Relaxed structures from a DFT study of the etch step (*O)3SiCl + HF(g) + H2O(g) → (*O)2SiClF + *OH + H2O(g) (HF breaking the Si-O back bond, with H2O as the proton's relay) on α-cristobalite SiO2(101) with 4.9 single silanols per nm²

They can include metastable forms, forms that only their symmetry keeps from distorting, and reference structures, such as a clean host or a free molecule. Many lattices were held, and may come from another functional. Learned potentials proposed many of the starting structures, and made any amorphous part.

A slab (1 Cl, 1 F, 18 H, 64 O and 32 Si atoms), relaxed in r2SCAN+rVV10 with the first 40 atoms held:
116
Lattice="12.8567 0 0 -2.0524 12.6918 0 0 0 25" pbc="T T F"
H 7.08 2.814 6
H 3.353 5.987 6
H -0.375 9.16 6
H 8.755 12.333 6
H 1.73 0.184 6.474
H 10.859 3.357 6.474
H 7.132 6.53 6.474
H 3.405 9.703 6.474
O 5.86 1.102 7.332
O 2.133 4.275 7.332
O 11.262 7.448 7.332
O 7.535 10.621 7.332
Si 6.589 2.542 7.355
Si 2.862 5.715 7.355
Si -0.866 8.888 7.355
Si 8.264 12.061 7.355
Si 2.254 0.295 7.843
O 9.267 0.518 7.774
Si 11.383 3.467 7.843
O 5.539 3.691 7.774
Si 7.656 6.64 7.843
O 1.812 6.864 7.774
Si 3.929 9.813 7.843
O 10.941 10.037 7.774
O 0 2.816 7.898
O 9.129 5.989 7.898
O 5.402 9.162 7.898
O 1.675 12.335 7.898
Si 5.232 0.017 8.345
O 2.383 1.84 8.29
Si 1.505 3.19 8.345
O 11.512 5.013 8.29
Si 10.634 6.363 8.345
O 7.785 8.186 8.29
Si 6.907 9.536 8.345
O 4.058 11.358 8.29
O 7.806 2.577 8.414
O 4.078 5.75 8.414
O 0.351 8.923 8.414
O 9.481 12.096 8.414
Si 9.103 1.721 8.845
Si 5.378 4.893 8.849
O 10.411 2.67 8.867
O 6.681 5.847 8.867
Si 1.649 8.066 8.854
O 2.955 9.019 8.867
Si 10.78 11.239 8.85
O -0.772 12.193 8.867
O 5.264 0.646 9.833
O 1.563 3.813 9.833
O 10.65 6.99 9.832
O 6.927 10.167 9.832
O 8.881 1.135 10.332
O 5.175 4.307 10.34
O 10.578 10.669 10.346
O 1.442 7.501 10.354
Si 4.655 0.339 11.29
O 0.196 2.105 11.271
Si 0.951 3.535 11.296
O 9.336 5.25 11.288
Si 10.05 6.702 11.304
O 5.543 8.446 11.258
Si 6.324 9.863 11.294
O 1.864 11.593 11.252
O 3.609 1.505 11.687
O -0.083 4.715 11.658
O 9.005 7.872 11.687
O 5.262 11.022 11.693
Si 9.462 1.284 11.833
Si 5.742 4.474 11.847
O 10.937 0.635 11.924
Si 1.988 7.639 11.873
Si -1.739 10.819 11.864
O 7.211 3.837 11.979
O 3.462 6.996 11.998
O -0.259 10.189 11.998
Si 12.442 1.047 12.326
O 9.585 2.825 12.284
O 5.852 6.023 12.284
O 2.121 9.191 12.327
O -1.607 12.372 12.312
O 5.845 0.369 12.39
O 2.127 3.535 12.409
Si 8.732 4.199 12.377
O 11.255 6.748 12.382
Si 4.991 7.383 12.353
O 7.501 9.878 12.393
Si 1.264 10.562 12.357
O 8.5 0.422 12.801
Si 3.456 2.693 12.777
O 4.721 3.689 12.827
Si -0.311 5.865 12.78
O 0.981 6.838 12.849
Si 8.828 9.037 12.808
O 10.105 10.027 12.831
Si 5.118 12.228 12.761
O 12.544 1.789 13.778
O 1.332 11.273 13.824
O 8.781 4.854 13.857
O 5.204 7.951 13.86
H 4.941 8.855 14.069
H 9.647 5.029 14.246
O -0.649 5.173 14.211
O 3.348 2.072 14.284
O 8.686 8.443 14.302
H 2.176 11.228 14.289
H 2.985 1.182 14.367
H -0.305 4.283 14.35
H 12.188 1.325 14.541
H 7.919 7.889 14.48
F 7.253 1.979 14.639
Cl 4.801 11.364 14.6
H 6.572 2.436 15.151
H 4.614 2.767 15.439
H 5.413 4.058 15.692
O 5.398 3.119 15.902

A slab (1 Cl, 1 F, 18 H, 64 O and 32 Si atoms), relaxed in r2SCAN+rVV10 with the first 40 atoms held:
116
Lattice="12.8567 0 0 -2.0524 12.6918 0 0 0 25" pbc="T T F"
H 7.08 2.814 6
H 3.353 5.987 6
H -0.375 9.16 6
H 8.755 12.333 6
H 1.73 0.184 6.474
H 10.859 3.357 6.474
H 7.132 6.53 6.474
H 3.405 9.703 6.474
O 5.86 1.102 7.332
O 2.133 4.275 7.332
O 11.262 7.448 7.332
O 7.535 10.621 7.332
Si 6.589 2.542 7.355
Si 2.862 5.715 7.355
Si -0.866 8.888 7.355
Si 8.264 12.061 7.355
Si 2.254 0.295 7.843
O 9.267 0.518 7.774
Si 11.383 3.467 7.843
O 5.539 3.691 7.774
Si 7.656 6.64 7.843
O 1.812 6.864 7.774
Si 3.929 9.813 7.843
O 10.941 10.037 7.774
O 0 2.816 7.898
O 9.129 5.989 7.898
O 5.402 9.162 7.898
O 1.675 12.335 7.898
Si 5.232 0.017 8.345
O 2.383 1.84 8.29
Si 1.505 3.19 8.345
O 11.512 5.013 8.29
Si 10.634 6.363 8.345
O 7.785 8.186 8.29
Si 6.907 9.536 8.345
O 4.058 11.358 8.29
O 7.806 2.577 8.414
O 4.078 5.75 8.414
O 0.351 8.923 8.414
O 9.481 12.096 8.414
Si 9.101 1.717 8.843
Si 5.38 4.893 8.832
O 10.409 2.671 8.867
O 6.681 5.848 8.869
Si 1.652 8.065 8.856
O 2.953 9.021 8.865
Si 10.779 11.239 8.852
O -0.773 12.194 8.866
O 5.285 0.643 9.833
O 1.572 3.823 9.831
O 10.647 6.985 9.834
O 6.878 10.19 9.825
O 8.868 1.116 10.317
O 5.197 4.249 10.303
O 1.475 7.488 10.356
O 10.579 10.678 10.353
Si 4.678 0.357 11.295
O 0.204 2.122 11.263
Si 0.944 3.556 11.288
O 9.288 5.312 11.335
Si 10.039 6.75 11.31
Si 6.273 10.029 11.321
O 1.841 11.636 11.265
O 5.453 8.62 11.353
O 3.633 1.566 11.631
O -0.087 4.737 11.645
O 9.013 7.94 11.662
O 5.319 11.259 11.727
Si 9.471 1.268 11.805
Si 5.759 4.515 11.788
O 10.956 0.636 11.867
Si 2.006 7.654 11.882
Si -1.739 10.835 11.872
O -0.262 10.205 12.009
O 7.195 3.829 12.055
O 5.898 6.085 12.081
O 3.481 7.023 12.065
O 9.605 2.837 12.192
Si 12.443 1.057 12.306
O 2.112 9.211 12.306
O -1.594 12.392 12.313
O 5.802 0.422 12.448
O 2.114 3.553 12.418
Si 8.746 4.192 12.371
O 11.249 6.773 12.383
Si 5.027 7.423 12.35
O 7.508 9.971 12.365
Si 1.263 10.584 12.361
Si 3.474 2.746 12.712
O 8.554 0.472 12.844
O 4.716 3.781 12.802
Si -0.315 5.888 12.77
O 0.982 6.852 12.846
Si 8.798 9.098 12.789
O 10.104 10.055 12.851
Si 5.093 12.348 12.994
O 12.512 1.808 13.759
O 1.356 11.277 13.837
O 8.788 4.715 13.907
O 5.37 7.787 13.896
O 3.472 2.096 14.234
O -0.662 5.18 14.193
H 5.124 8.684 14.172
H 3.156 1.185 14.307
H -0.321 4.287 14.318
H 9.636 4.998 14.269
O 8.596 8.463 14.262
H 2.194 11.121 14.296
H 7.737 8.051 14.42
Cl 4.619 10.766 14.394
H 12.16 1.333 14.517
F 6.974 0.618 14.554
H 6.156 3.342 14.623
H 6.415 1.692 14.838
H 4.897 2.417 14.887
O 5.857 2.59 15.158

A slab (1 Cl, 1 F, 18 H, 64 O and 32 Si atoms), relaxed in r2SCAN+rVV10 with the first 40 atoms held:
116
Lattice="12.8567 0 0 -2.0524 12.6918 0 0 0 25" pbc="T T F"
H 7.08 2.814 6
H 3.353 5.987 6
H -0.375 9.16 6
H 8.755 12.333 6
H 1.73 0.184 6.474
H 10.859 3.357 6.474
H 7.132 6.53 6.474
H 3.405 9.703 6.474
O 5.86 1.102 7.332
O 2.133 4.275 7.332
O 11.262 7.448 7.332
O 7.535 10.621 7.332
Si 6.589 2.542 7.355
Si 2.862 5.715 7.355
Si -0.866 8.888 7.355
Si 8.264 12.061 7.355
Si 2.254 0.295 7.843
O 9.267 0.518 7.774
Si 11.383 3.467 7.843
O 5.539 3.691 7.774
Si 7.656 6.64 7.843
O 1.812 6.864 7.774
Si 3.929 9.813 7.843
O 10.941 10.037 7.774
O 0 2.816 7.898
O 9.129 5.989 7.898
O 5.402 9.162 7.898
O 1.675 12.335 7.898
Si 5.232 0.017 8.345
O 2.383 1.84 8.29
Si 1.505 3.19 8.345
O 11.512 5.013 8.29
Si 10.634 6.363 8.345
O 7.785 8.186 8.29
Si 6.907 9.536 8.345
O 4.058 11.358 8.29
O 7.806 2.577 8.414
O 4.078 5.75 8.414
O 0.351 8.923 8.414
O 9.481 12.096 8.414
Si 5.381 4.893 8.849
Si 9.097 1.714 8.862
O 10.41 2.662 8.869
O 6.682 5.851 8.865
Si 1.65 8.066 8.854
O 2.955 9.021 8.867
Si 10.781 11.24 8.85
O -0.772 12.194 8.87
O 5.233 0.695 9.797
O 1.551 3.797 9.84
O 10.738 6.984 9.824
O 6.862 10.21 9.82
O 5.21 4.318 10.347
O 10.581 10.672 10.35
O 8.862 1.147 10.364
O 1.458 7.501 10.355
O 9.396 5.19 11.188
Si 4.73 0.525 11.313
O 0.184 2.09 11.302
Si 0.923 3.53 11.295
Si 10.12 6.635 11.264
O 5.685 8.419 11.307
Si 6.45 9.838 11.331
O 2.139 11.694 11.46
O 3.506 1.557 11.64
O -0.114 4.714 11.637
O 9.049 7.772 11.628
Si -1.663 10.805 11.844
O 10.912 0.627 11.918
Si 9.441 1.294 11.867
Si 5.75 4.488 11.864
Si 2.019 7.661 11.868
O -0.126 10.333 11.865
O 7.234 3.884 12.04
O 3.503 7.039 11.987
O 5.493 10.948 12.045
O 5.999 0.913 12.211
O 7.774 9.888 12.243
Si 12.414 1.026 12.344
O 9.595 2.834 12.318
Si 8.776 4.226 12.343
O 5.866 6.029 12.318
O 2.148 9.207 12.315
O 2.074 3.589 12.434
O 11.268 6.715 12.401
Si 5.022 7.402 12.388
Si 1.37 10.621 12.392
O -1.66 12.34 12.364
Si 8.976 8.943 12.741
Si 3.405 2.732 12.753
O 4.696 3.696 12.801
Si -0.273 5.857 12.776
O 1.015 6.831 12.833
O 10.314 9.853 12.815
O 8.53 0.535 12.973
H 5.994 1.353 13.094
Si 5.742 11.855 13.352
O 12.507 1.759 13.804
O 8.957 4.976 13.783
O 5.049 8.053 13.871
O 1.295 11.19 13.919
F 4.358 11.979 14.13
H 9.846 4.927 14.162
O -0.603 5.168 14.214
H 8.729 7.326 14.239
O 8.616 8.284 14.181
H 2.856 1.259 14.343
O 3.341 2.087 14.255
H 5.902 8.241 14.28
H -0.168 4.329 14.4
H 2.139 11.221 14.382
H 12.192 1.258 14.561
O 6.164 2.056 14.679
H 5.226 2.232 14.857
Cl 6.855 11.019 14.853
H 6.405 1.357 15.296

A slab (1 Cl, 1 F, 18 H, 64 O and 32 Si atoms), relaxed in r2SCAN+rVV10 with the first 40 atoms held:
116
Lattice="12.8567 0 0 -2.0524 12.6918 0 0 0 25" pbc="T T F"
H 7.08 2.814 6
H 3.353 5.987 6
H -0.375 9.16 6
H 8.755 12.333 6
H 1.73 0.184 6.474
H 10.859 3.357 6.474
H 7.132 6.53 6.474
H 3.405 9.703 6.474
O 5.86 1.102 7.332
O 2.133 4.275 7.332
O 11.262 7.448 7.332
O 7.535 10.621 7.332
Si 6.589 2.542 7.355
Si 2.862 5.715 7.355
Si -0.866 8.888 7.355
Si 8.264 12.061 7.355
Si 2.254 0.295 7.843
O 9.267 0.518 7.774
Si 11.383 3.467 7.843
O 5.539 3.691 7.774
Si 7.656 6.64 7.843
O 1.812 6.864 7.774
Si 3.929 9.813 7.843
O 10.941 10.037 7.774
O 0 2.816 7.898
O 9.129 5.989 7.898
O 5.402 9.162 7.898
O 1.675 12.335 7.898
Si 5.232 0.017 8.345
O 2.383 1.84 8.29
Si 1.505 3.19 8.345
O 11.512 5.013 8.29
Si 10.634 6.363 8.345
O 7.785 8.186 8.29
Si 6.907 9.536 8.345
O 4.058 11.358 8.29
O 7.806 2.577 8.414
O 4.078 5.75 8.414
O 0.351 8.923 8.414
O 9.481 12.096 8.414
Si 9.108 1.725 8.847
Si 10.777 11.234 8.848
O 10.413 2.673 8.868
Si 5.372 4.89 8.85
O 6.68 5.842 8.866
Si 1.652 8.066 8.852
O 2.953 9.025 8.865
O -0.775 12.19 8.869
O 5.28 0.64 9.833
O 1.513 3.832 9.826
O 10.705 6.998 9.824
O 6.914 10.168 9.834
O 5.13 4.293 10.33
O 1.472 7.497 10.349
O 10.543 10.629 10.326
O 8.935 1.175 10.362
O 9.227 5.323 11.175
Si 4.644 0.392 11.291
O 0.187 2.14 11.312
Si 0.914 3.594 11.302
Si 10.042 6.721 11.266
O 5.543 8.506 11.332
Si 6.33 9.916 11.316
O 1.806 11.672 11.281
O 3.624 1.59 11.635
O 9.021 7.928 11.592
O -0.132 4.755 11.682
O 5.335 11.141 11.699
Si 5.693 4.477 11.837
Si 11.103 10.789 11.834
Si 9.459 1.407 11.872
O 7.167 3.826 11.934
Si 1.984 7.674 11.876
O -0.273 10.163 11.951
O 10.918 0.756 12.11
O 3.455 7.042 12.065
O 5.841 6.038 12.213
O -1.622 12.357 12.209
O 9.565 2.957 12.31
Si 8.662 4.31 12.308
O 2.113 9.237 12.294
Si 1.237 10.588 12.34
O 5.826 0.419 12.405
Si 12.485 1.049 12.359
O 2.119 3.63 12.376
O 11.172 6.7 12.418
Si 4.992 7.404 12.398
O 7.534 9.95 12.391
Si 3.401 2.734 12.765
O 4.703 3.689 12.849
Si -0.327 5.902 12.829
O 0.93 6.918 12.825
Si 8.816 9.032 12.759
O 10.108 10.012 12.844
Si 5.119 12.309 12.787
O 8.432 0.633 12.869
O 8.726 5.088 13.727
O 1.337 11.314 13.798
O -0.222 1.598 13.895
O 5.116 7.967 13.908
H 0.669 1.799 14.221
O 3.009 2.024 14.178
H 8.71 7.356 14.225
O 8.48 8.294 14.165
O -0.403 5.301 14.313
H 6.001 8.126 14.26
H 3.409 1.166 14.363
H 9.217 4.662 14.459
H 1.52 10.755 14.558
H 11.693 4.806 14.652
Cl 4.913 11.535 14.651
H 9.651 1.121 14.839
H 11.196 1.405 14.87
O 10.35 1.551 15.35
H 10.272 2.915 15.425
F 10.305 3.941 15.466

A slab (1 Cl, 1 F, 18 H, 64 O and 32 Si atoms), relaxed in r2SCAN+rVV10 with the first 40 atoms held:
116
Lattice="12.8567 0 0 -2.0524 12.6918 0 0 0 25" pbc="T T F"
H 7.08 2.814 6
H 3.353 5.987 6
H -0.375 9.16 6
H 8.755 12.333 6
H 1.73 0.184 6.474
H 10.859 3.357 6.474
H 7.132 6.53 6.474
H 3.405 9.703 6.474
O 5.86 1.102 7.332
O 2.133 4.275 7.332
O 11.262 7.448 7.332
O 7.535 10.621 7.332
Si 6.589 2.542 7.355
Si 2.862 5.715 7.355
Si -0.866 8.888 7.355
Si 8.264 12.061 7.355
Si 2.254 0.295 7.843
O 9.267 0.518 7.774
Si 11.383 3.467 7.843
O 5.539 3.691 7.774
Si 7.656 6.64 7.843
O 1.812 6.864 7.774
Si 3.929 9.813 7.843
O 10.941 10.037 7.774
O 0 2.816 7.898
O 9.129 5.989 7.898
O 5.402 9.162 7.898
O 1.675 12.335 7.898
Si 5.232 0.017 8.345
O 2.383 1.84 8.29
Si 1.505 3.19 8.345
O 11.512 5.013 8.29
Si 10.634 6.363 8.345
O 7.785 8.186 8.29
Si 6.907 9.536 8.345
O 4.058 11.358 8.29
O 7.806 2.577 8.414
O 4.078 5.75 8.414
O 0.351 8.923 8.414
O 9.481 12.096 8.414
Si 9.107 1.723 8.846
Si 5.377 4.892 8.846
O 10.411 2.675 8.867
O 6.681 5.846 8.866
Si 1.65 8.063 8.856
O 2.952 9.022 8.865
Si 10.778 11.237 8.854
O -0.773 12.191 8.867
O 5.245 0.639 9.837
O 1.553 3.813 9.831
O 10.685 7.003 9.822
O 6.913 10.176 9.831
O 8.904 1.163 10.348
O 5.174 4.292 10.328
O 1.464 7.481 10.351
O 10.556 10.673 10.351
O 9.279 5.318 11.247
Si 4.6 0.382 11.291
O 0.118 2.147 11.268
Si 0.907 3.562 11.283
Si 10.043 6.743 11.274
O 5.521 8.496 11.282
Si 6.304 9.907 11.299
O 1.793 11.647 11.288
O -0.109 4.769 11.614
O 9.011 7.936 11.605
O 3.581 1.579 11.659
O 5.285 11.112 11.687
Si 5.726 4.494 11.835
Si 9.45 1.367 11.857
Si 1.984 7.655 11.879
Si 11.08 10.839 11.876
O 10.903 0.701 12.034
O 7.191 3.834 11.995
O -0.303 10.2 12.014
O 3.458 7.028 12.064
O 5.866 6.056 12.203
O 9.585 2.919 12.282
Si 8.705 4.28 12.349
O 2.091 9.218 12.28
O -1.644 12.395 12.299
O 5.792 0.419 12.397
Si 12.438 1.085 12.375
O 2.069 3.565 12.411
O 11.207 6.758 12.397
Si 4.995 7.409 12.375
O 7.487 9.935 12.395
Si 1.221 10.575 12.372
Si 5.089 12.306 12.746
O 8.399 0.607 12.832
Si 3.417 2.752 12.768
O 4.697 3.727 12.818
Si -0.331 5.89 12.765
O 0.956 6.862 12.845
Si 8.79 9.049 12.764
O 10.065 10.041 12.849
O 8.853 5.01 13.793
O -0.181 1.68 13.867
O 5.129 8.004 13.872
O 1.297 11.222 13.86
H -0.379 2.608 14.045
O -0.575 5.129 14.183
H 6.017 8.127 14.232
O 8.454 8.309 14.171
O 3.338 2.127 14.274
H 8.737 7.39 14.259
H 2.109 11.091 14.36
H 2.598 1.544 14.481
H 8.262 4.643 14.491
H 11.382 5.186 14.523
Cl 4.819 11.543 14.631
H 4.896 2.037 15.162
H 6.175 1.171 15.374
H 6.57 3.195 15.5
F 7.114 4.029 15.476
O 5.761 2.008 15.62

A slab (1 Cl, 1 F, 18 H, 64 O and 32 Si atoms), relaxed in r2SCAN+rVV10 with the first 40 atoms held:
116
Lattice="12.8567 0 0 -2.0524 12.6918 0 0 0 25" pbc="T T F"
H 7.08 2.814 6
H 3.353 5.987 6
H -0.375 9.16 6
H 8.755 12.333 6
H 1.73 0.184 6.474
H 10.859 3.357 6.474
H 7.132 6.53 6.474
H 3.405 9.703 6.474
O 5.86 1.102 7.332
O 2.133 4.275 7.332
O 11.262 7.448 7.332
O 7.535 10.621 7.332
Si 6.589 2.542 7.355
Si 2.862 5.715 7.355
Si -0.866 8.888 7.355
Si 8.264 12.061 7.355
Si 2.254 0.295 7.843
O 9.267 0.518 7.774
Si 11.383 3.467 7.843
O 5.539 3.691 7.774
Si 7.656 6.64 7.843
O 1.812 6.864 7.774
Si 3.929 9.813 7.843
O 10.941 10.037 7.774
O 0 2.816 7.898
O 9.129 5.989 7.898
O 5.402 9.162 7.898
O 1.675 12.335 7.898
Si 5.232 0.017 8.345
O 2.383 1.84 8.29
Si 1.505 3.19 8.345
O 11.512 5.013 8.29
Si 10.634 6.363 8.345
O 7.785 8.186 8.29
Si 6.907 9.536 8.345
O 4.058 11.358 8.29
O 7.806 2.577 8.414
O 4.078 5.75 8.414
O 0.351 8.923 8.414
O 9.481 12.096 8.414
Si 9.11 1.722 8.846
O 10.409 2.68 8.866
Si 5.378 4.891 8.851
O 6.68 5.847 8.867
Si 1.649 8.064 8.858
O 2.954 9.02 8.865
Si 10.778 11.236 8.854
O -0.773 12.19 8.866
O 5.231 0.637 9.842
O 1.524 3.865 9.802
O 10.667 7.023 9.814
O 6.925 10.158 9.832
O 5.203 4.286 10.345
O 10.547 10.67 10.347
O 8.947 1.155 10.353
O 1.453 7.498 10.358
O 0.146 2.167 11.239
Si 0.876 3.614 11.25
O 9.153 5.407 11.206
Si 9.98 6.803 11.249
Si 4.594 0.415 11.309
O 5.445 8.579 11.338
Si 6.281 9.961 11.293
O 1.781 11.686 11.349
O -0.181 4.785 11.59
O 8.98 8.02 11.581
O 5.322 11.236 11.585
O 3.598 1.635 11.668
Si 9.459 1.431 11.864
Si 5.683 4.542 11.869
Si 1.926 7.695 11.9
Si 11.069 10.862 11.87
O -0.327 10.207 12.023
O 10.911 0.805 12.148
O 3.396 7.066 12.116
O 9.57 3.003 12.201
O 7.154 3.93 12.17
O 5.79 6.112 12.189
O -1.645 12.427 12.246
O 2.074 3.698 12.33
O 2.042 9.252 12.304
O 5.789 0.449 12.416
Si 12.477 1.134 12.383
Si 8.703 4.357 12.355
O 11.131 6.78 12.384
Si 4.928 7.468 12.411
O 7.45 9.994 12.405
Si 1.183 10.617 12.426
Si -0.408 5.91 12.739
Si 5.104 12.343 12.731
O 8.365 0.727 12.843
Si 3.338 2.799 12.774
O 0.87 6.892 12.833
Si 8.758 9.113 12.762
O 4.678 3.732 12.865
O 10.033 10.102 12.853
O -0.134 1.821 13.837
O 8.942 5.018 13.823
O 5.088 8.004 13.924
O 1.168 11.235 13.913
H 9.857 4.995 14.148
O -0.786 5.183 14.148
H 0.78 1.797 14.167
O 2.89 2.202 14.204
H 6.124 2.845 14.191
H 5.974 8.215 14.245
O 8.412 8.37 14.163
H -0.378 4.329 14.338
H 8.751 7.479 14.304
H 1.93 11.654 14.331
H 7.304 1.906 14.508
Cl 4.957 11.442 14.539
H 3.468 1.58 14.691
O 6.477 2.25 14.872
H 5.458 1.235 15.188
F 4.669 0.654 15.356

A slab (1 Cl, 1 F, 18 H, 64 O and 32 Si atoms), relaxed in r2SCAN+rVV10 with the first 40 atoms held:
116
Lattice="12.8567 0 0 -2.0524 12.6918 0 0 0 25" pbc="T T F"
H 7.08 2.814 6
H 3.353 5.987 6
H -0.375 9.16 6
H 8.755 12.333 6
H 1.73 0.184 6.474
H 10.859 3.357 6.474
H 7.132 6.53 6.474
H 3.405 9.703 6.474
O 5.86 1.102 7.332
O 2.133 4.275 7.332
O 11.262 7.448 7.332
O 7.535 10.621 7.332
Si 6.589 2.542 7.355
Si 2.862 5.715 7.355
Si -0.866 8.888 7.355
Si 8.264 12.061 7.355
Si 2.254 0.295 7.843
O 9.267 0.518 7.774
Si 11.383 3.467 7.843
O 5.539 3.691 7.774
Si 7.656 6.64 7.843
O 1.812 6.864 7.774
Si 3.929 9.813 7.843
O 10.941 10.037 7.774
O 0 2.816 7.898
O 9.129 5.989 7.898
O 5.402 9.162 7.898
O 1.675 12.335 7.898
Si 5.232 0.017 8.345
O 2.383 1.84 8.29
Si 1.505 3.19 8.345
O 11.512 5.013 8.29
Si 10.634 6.363 8.345
O 7.785 8.186 8.29
Si 6.907 9.536 8.345
O 4.058 11.358 8.29
O 7.806 2.577 8.414
O 4.078 5.75 8.414
O 0.351 8.923 8.414
O 9.481 12.096 8.414
Si 9.108 1.719 8.844
Si 5.378 4.892 8.848
Si 10.779 11.238 8.848
O 10.405 2.68 8.867
O 6.681 5.848 8.864
Si 1.651 8.064 8.855
O 2.953 9.022 8.865
O -0.773 12.192 8.866
O 5.234 0.651 9.833
O 1.531 3.848 9.815
O 10.652 7.007 9.826
O 6.919 10.176 9.828
O 8.945 1.113 10.337
O 5.201 4.289 10.334
O 1.464 7.483 10.35
O 10.563 10.654 10.336
O 0.087 2.197 11.24
Si 4.6 0.453 11.305
Si 0.874 3.613 11.265
O 9.186 5.429 11.317
Si 10.007 6.825 11.288
O 5.478 8.581 11.334
Si 6.289 9.974 11.296
O 1.801 11.715 11.355
O -0.148 4.822 11.597
O 9.021 8.055 11.622
O 5.312 11.227 11.624
O 3.603 1.67 11.652
Si 9.479 1.386 11.838
Si -1.741 10.877 11.843
Si 5.698 4.538 11.855
Si 1.975 7.691 11.877
O -0.287 10.209 12.004
O 10.924 0.745 12.124
O 9.596 2.964 12.137
O 7.162 3.887 12.099
O 3.441 7.053 12.086
O 5.855 6.112 12.164
O 2.104 9.257 12.246
O -1.584 12.447 12.179
O 5.809 0.504 12.393
Si 12.482 1.117 12.362
O 2.033 3.636 12.386
Si 8.699 4.291 12.351
O 11.178 6.823 12.403
Si 4.974 7.452 12.394
O 7.469 10.019 12.397
Si 1.227 10.607 12.399
Si -0.362 5.945 12.748
Si 5.09 12.366 12.74
Si 3.369 2.813 12.794
O 4.648 3.81 12.838
O 0.925 6.918 12.84
Si 8.795 9.179 12.772
O 8.401 0.697 12.85
O 10.078 10.155 12.853
O -0.147 1.746 13.842
O 8.865 4.773 13.906
O 5.114 7.987 13.912
O 1.234 11.173 13.912
H 0.744 1.67 14.214
O 3.052 2.182 14.24
H 9.78 4.866 14.215
O -0.74 5.237 14.166
O 8.443 8.507 14.208
H 5.998 8.158 14.257
H -0.229 4.468 14.437
H 2.069 11.355 14.355
H 7.993 1.839 14.521
Cl 4.849 11.526 14.572
H 9.108 7.975 14.652
H 3.817 1.969 14.814
H 7.815 3.319 14.918
O 7.577 2.415 15.178
H 6.152 2.026 15.441
F 5.255 1.687 15.646

A slab (1 Cl, 1 F, 16 H, 63 O and 32 Si atoms), relaxed in r2SCAN+rVV10 with the first 40 atoms held:
113
Lattice="12.8567 0 0 -2.0524 12.6918 0 0 0 25" pbc="T T F"
H 7.08 2.814 6
H 3.353 5.987 6
H -0.375 9.16 6
H 8.755 12.333 6
H 1.73 0.184 6.474
H 10.859 3.357 6.474
H 7.132 6.53 6.474
H 3.405 9.703 6.474
O 5.86 1.102 7.332
O 2.133 4.275 7.332
O 11.262 7.448 7.332
O 7.535 10.621 7.332
Si 6.589 2.542 7.355
Si 2.862 5.715 7.355
Si -0.866 8.888 7.355
Si 8.264 12.061 7.355
Si 2.254 0.295 7.843
O 9.267 0.518 7.774
Si 11.383 3.467 7.843
O 5.539 3.691 7.774
Si 7.656 6.64 7.843
O 1.812 6.864 7.774
Si 3.929 9.813 7.843
O 10.941 10.037 7.774
O 0 2.816 7.898
O 9.129 5.989 7.898
O 5.402 9.162 7.898
O 1.675 12.335 7.898
Si 5.232 0.017 8.345
O 2.383 1.84 8.29
Si 1.505 3.19 8.345
O 11.512 5.013 8.29
Si 10.634 6.363 8.345
O 7.785 8.186 8.29
Si 6.907 9.536 8.345
O 4.058 11.358 8.29
O 7.806 2.577 8.414
O 4.078 5.75 8.414
O 0.351 8.923 8.414
O 9.481 12.096 8.414
Si 5.38 4.894 8.849
Si 9.106 1.72 8.852
O 10.408 2.672 8.868
O 6.679 5.85 8.862
Si 1.65 8.065 8.854
O 2.952 9.023 8.864
Si 10.779 11.237 8.852
O -0.772 12.19 8.864
O 1.522 3.851 9.814
O 10.652 7.039 9.809
O 6.964 10.15 9.827
O 5.264 0.618 9.852
O 5.205 4.297 10.337
O 10.562 10.669 10.345
O 8.902 1.128 10.354
O 1.45 7.496 10.351
H 5.398 11.987 10.769
O 0.025 2.229 11.227
Si 0.821 3.64 11.246
O 9.079 5.501 11.219
Si 9.941 6.871 11.243
Si 4.566 0.505 11.308
Si 6.229 10.015 11.262
O 5.408 8.628 11.36
O 5.2 11.266 11.38
O 1.73 11.791 11.399
O 3.54 1.74 11.533
O -0.194 4.861 11.545
O 8.973 8.121 11.555
Si 9.403 1.483 11.866
Si 5.664 4.579 11.867
Si 1.912 7.716 11.891
Si 11.045 10.915 11.872
O 9.565 3.073 12.072
O 3.376 7.093 12.136
O -0.347 10.279 12.086
O 10.84 0.825 12.168
O 7.127 3.955 12.16
O 5.784 6.156 12.163
O -1.682 12.491 12.202
Si 8.67 4.396 12.336
O 2.015 9.283 12.266
O 5.699 0.667 12.446
Si 12.403 1.175 12.369
O 1.964 3.666 12.39
O 11.097 6.834 12.379
Si 4.914 7.498 12.419
O 7.381 10.073 12.397
Si 1.189 10.66 12.423
Si 3.316 2.839 12.714
Si -0.439 5.961 12.714
Si 8.701 9.203 12.738
O 4.583 3.837 12.814
O 0.837 6.948 12.833
O 8.325 0.86 12.888
O 9.981 10.191 12.853
Si 6.889 0.511 13.5
O -0.187 1.837 13.833
O 8.943 5.001 13.82
O 5.067 8.019 13.94
O 1.378 11.293 13.908
O 2.989 2.13 14.141
H 9.864 4.982 14.122
O -0.808 5.21 14.113
O 8.359 8.444 14.134
F 4.858 11.772 14.15
H 0.72 1.767 14.168
H 5.949 8.262 14.247
H -0.383 4.364 14.298
H 8.75 7.578 14.296
H 3.696 1.656 14.591
H 1.491 10.689 14.645
Cl 6.491 1.796 15.029
